Relaxed point defects in Os5Pt (C2/m)

Each is one defect in a periodic cell, named by the atoms that it adds and removes. Nearby atoms may have rearranged, and its site needn't be the most stable one. Unless it was free, the lattice is the bulk crystal's, which may come from another functional.

One Os vacancy (Os39Pt8), relaxed in r2SCAN:
47
Lattice="9.397 0 0.0154 -3.1176 0 8.8732 -4.6985 -8.1771 -0.0077" pbc="T T T"
Os 2.362 -6.79 0.013
Os 4.698 -5.454 0.019
Os 0.007 -5.444 0
Pt 2.36 -4.089 0.031
Pt 7.032 -4.089 0.029
Os 0.007 -2.733 0
Os 4.698 -2.723 0.019
Os 2.362 -1.387 0.013
Os -0.779 -6.756 2.218
Os 3.919 -6.75 2.226
Os -3.115 -5.518 2.208
Os 1.556 -5.518 2.228
Os -0.779 -4.089 2.218
Os 1.556 -2.659 2.228
Os 6.282 -2.659 2.224
Os -0.779 -1.421 2.218
Os 3.919 -1.427 2.226
Os 1.57 0 2.222
Os 6.268 0 2.23
Pt -1.566 -8.176 4.441
Os -3.921 -6.79 4.423
Os 0.783 -6.818 4.449
Os 3.14 -5.454 4.433
Os -1.565 -5.444 4.437
Pt 0.806 -4.089 4.423
Pt 5.478 -4.089 4.421
Os -1.565 -2.733 4.437
Os 3.14 -2.723 4.433
Os 0.783 -1.359 4.449
Os 5.476 -1.387 4.439
Pt 7.831 -0.001 4.456
Os -4.684 -5.488 6.648
Os -2.338 -6.766 6.655
Os 2.36 -6.73 6.663
Os 0.007 -5.488 6.662
Os -2.338 -4.089 6.655
Os 2.36 -4.089 6.663
Os 0.007 -2.689 6.662
Os 4.713 -2.689 6.663
Os -2.338 -1.411 6.655
Os 2.36 -1.447 6.663
Os 0.011 0 6.659
Os 4.71 0 6.666
Pt -3.111 -8.176 8.869
Os -5.459 -6.818 8.861
Os 3.938 -1.359 8.876
Pt -3.111 -0.001 8.869

One Pt vacancy (Os40Pt7), relaxed in r2SCAN:
47
Lattice="9.397 0 0.0154 -3.1176 0 8.8732 -4.6985 -8.1771 -0.0077" pbc="T T T"
Os -2.406 -6.847 0.008
Os 0 -5.453 0
Os 4.698 -5.493 0.008
Pt -2.349 -4.089 -0.004
Pt 2.349 -4.089 0.004
Os 0 -2.684 0
Os 4.698 -2.724 0.008
Os 2.293 -1.33 0.016
Pt 4.698 0 0.008
Os -0.77 -6.76 2.221
Os 3.934 -6.8 2.203
Os -3.134 -5.513 2.217
Os 1.569 -5.5 2.225
Os -0.784 -4.085 2.219
Os 3.914 -4.092 2.227
Os 1.565 -2.664 2.225
Os 6.267 -2.677 2.232
Os -0.765 -1.378 2.195
Os 3.928 -1.417 2.229
Os 1.541 0 2.199
Os 6.287 0 2.212
Os -3.904 -6.81 4.447
Os 0.786 -6.81 4.426
Os 3.14 -5.475 4.444
Os -1.559 -5.449 4.437
Pt -3.908 -4.089 4.433
Pt 0.79 -4.089 4.44
Os -1.559 -2.702 4.437
Os 3.14 -2.728 4.444
Os 5.485 -1.367 4.434
Pt -1.559 0 4.437
Pt 3.14 0 4.444
Os 0.795 -1.367 4.454
Os -4.686 -5.5 6.648
Os -2.348 -6.76 6.652
Os 2.346 -6.8 6.685
Os 0.016 -5.513 6.656
Os -2.333 -4.085 6.654
Os 2.365 -4.092 6.662
Os 0.012 -2.677 6.656
Os 4.714 -2.664 6.664
Os -2.353 -1.378 6.678
Os 2.351 -1.417 6.66
Os -0.008 0 6.677
Os 4.738 0 6.69
Os -0.712 -6.847 8.865
Os 3.987 -1.33 8.873
